Relaxed structures: β-Al1.25Ga0.75O3/β-Al1.25In0.25Ga0.5O3 on β-Al0.5Ga1.5O3(001)

Each layer is strained to the substrate's lattice, and an alloy is one ordered cell. In a superlattice, the layers' middles were held while the interfaces relaxed.

A superlattice of the two layers (Al26Ga12In2O60), relaxed in r2SCAN:
100
Lattice="12.142 0 0 0 3.007 0 5.255 0 27.6863" pbc="T T T"
O 1.751 0 0.579
O 7.85 1.504 0.63
Ga 4.692 1.504 1.103
Al 10.806 0 1.165
O 5.725 0 1.401
O 11.727 1.504 1.444
Al 7.586 0 1.736
Al 1.46 1.504 1.695
O 9.426 0 2.351
O 3.296 1.504 2.357
O 1.323 0 3.07
O 7.433 1.504 3.094
Al 3.142 0 3.722
Al 9.244 1.504 3.762
O 4.998 0 4.022
O 11.076 1.504 4.046
Ga 12.084 0 4.343
Ga 6.022 1.504 4.33
O 2.842 1.504 4.839
O 8.969 0 4.887
O 12.488 0 6.118
O 6.464 1.504 6.102
Al 9.365 0 6.613
Ga 3.293 1.504 6.614
O 4.321 0 6.91
O 10.297 1.504 6.887
Al 6.181 0 7.206
Al 12.175 1.504 7.208
O 8.013 0 7.829
O 1.883 1.504 7.855
O 12.045 0 8.556
O 6.02 1.504 8.57
Al 13.875 0 9.205
Al 7.827 1.504 9.234
O 3.58 0 9.509
O 9.662 1.504 9.513
Ga 10.666 0 9.833
Ga 4.61 1.504 9.82
O 13.572 1.504 10.323
O 7.552 0 10.368
O 11.045 0 11.617
O 5.078 1.504 11.594
Al 7.952 0 12.097
Ga 14.026 1.504 12.098
O 2.924 0 12.411
O 8.869 1.504 12.372
Al 4.81 0 12.718
Al 10.726 1.504 12.716
O 12.596 1.504 13.33
O 6.647 0 13.364
O 10.58 0 14.08
O 4.659 1.504 14.067
Al 12.429 0 14.668
Al 6.509 1.504 14.791
O 14.283 0 14.994
O 8.387 1.504 15.077
Ga 3.188 1.504 15.227
Al 9.291 0 15.372
O 12.09 1.504 15.761
O 6.278 0 15.928
O 3.838 1.504 16.918
O 9.689 0 17.107
Ga 12.453 1.504 17.542
Al 6.653 0 17.68
O 13.449 0 17.836
O 7.562 1.504 17.957
In 15.534 0 18.279
Al 9.378 1.504 18.259
O 11.178 1.504 18.903
O 5.45 0 19.041
O 9.224 0 19.648
O 15.468 1.504 19.821
Al 11.047 0 20.236
Al 5.236 1.504 20.443
O 12.913 0 20.541
O 7.091 1.504 20.721
Ga 13.925 1.504 20.863
Al 7.985 0 20.979
O 10.743 1.504 21.348
O 4.971 0 21.561
O 14.608 1.504 22.529
O 8.372 0 22.719
Ga 11.108 1.504 23.135
Al 5.326 0 23.299
O 12.108 0 23.427
O 6.232 1.504 23.568
In 14.173 0 23.887
Al 8.058 1.504 23.868
O 9.857 1.504 24.523
O 16.239 0 24.621
O 7.914 0 25.27
O 14.121 1.504 25.449
Al 9.754 0 25.876
Al 16.021 1.504 26.01
O 11.63 0 26.162
O 5.729 1.504 26.287
Al 6.626 0 26.54
Ga 12.619 1.504 26.564
O 9.499 1.504 27.005
O 15.735 0 27.121
